Relaxed point defects in Co8Ga (I4/mmm)

Each is one defect in a periodic cell, named by the atoms that it adds and removes. Nearby atoms may have rearranged, and its site needn't be the most stable one. Unless it was free, the lattice is the bulk crystal's, which may come from another functional.

One interstitial Br atom (BrCo64Ga8, net moment 112.3 μB), relaxed in r2SCAN with the lattice free:
73
Lattice="0.024 -7.589 7.17 7.589 -0.024 7.17 -0.024 7.589 7.17" pbc="T T T"
Ga 0.094 -0.102 3.61
Co 2.618 -0.006 3.591
Co 0.007 2.557 3.562
Co 1.247 -3.806 5.339
Co 3.798 -1.254 5.339
Co 1.291 1.273 5.346
Co 1.32 -1.328 5.412
Co 3.772 1.225 5.358
Co 1.164 3.756 5.358
Co 0.289 -4.956 7.16
Co 0.008 -2.566 7.16
Co 2.506 -2.514 7.16
Co 4.949 -0.297 7.16
Co 2.559 -0.015 7.16
Co 2.246 2.432 7.16
Co -0.004 4.925 7.16
Co 1.388 -6.325 8.935
Co 6.317 -1.396 8.935
Co 1.32 -1.328 8.908
Co 1.247 -3.806 8.981
Ga 3.808 -3.815 8.981
Co 3.798 -1.254 8.981
Co 3.772 1.225 8.963
Co 1.291 1.273 8.974
Co 1.164 3.756 8.963
Co 1.34 6.217 8.963
Co 6.436 1.122 9.205
Ga 3.667 3.89 9.208
Co 2.483 -5.15 10.719
Co 5.121 -5.128 10.744
Co 2.445 -2.452 10.689
Co 5.142 -2.491 10.719
Ga 0.094 -0.102 10.71
Co 2.618 -0.006 10.729
Co 5.024 -0.039 10.732
Co 5.097 2.461 10.746
Co 7.587 -2.649 10.761
Co 2.459 2.44 10.771
Co 0.007 2.557 10.759
Co 2.421 5.137 10.802
Co 5.118 5.098 10.771
Co 6.46 -6.467 12.285
Ga 3.691 -3.699 12.282
Co 6.357 -3.803 12.528
Co 1.364 -1.372 12.527
Co 6.308 -1.322 12.516
Co 3.826 -1.196 12.528
Co 3.829 1.207 12.514
Co 6.295 1.263 12.495
Co 6.351 3.729 12.514
Ga 3.784 3.774 12.51
Co 1.364 1.264 12.555
Co 6.293 6.193 12.555
Br 5.794 -5.801 14.33
Co 4.315 -4.322 14.33
Co 2.507 -2.515 14.33
Co 5.15 -2.278 14.33
Ga 0.165 -0.172 14.33
Co 2.656 -0.027 14.33
Ga 7.587 -0.03 14.33
Co 5.054 0.071 14.33
Co 2.591 2.463 14.33
Co 5.092 2.466 14.33
Co 7.487 2.503 14.33
Co 5.094 4.967 14.33
Co 6.357 -3.803 16.133
Co 6.308 -1.322 16.144
Co 3.826 -1.196 16.133
Co 3.829 1.207 16.146
Co 6.351 3.729 16.146
Co 6.295 1.263 16.165
Co 7.587 -2.649 17.899
Co 5.024 -0.039 17.929
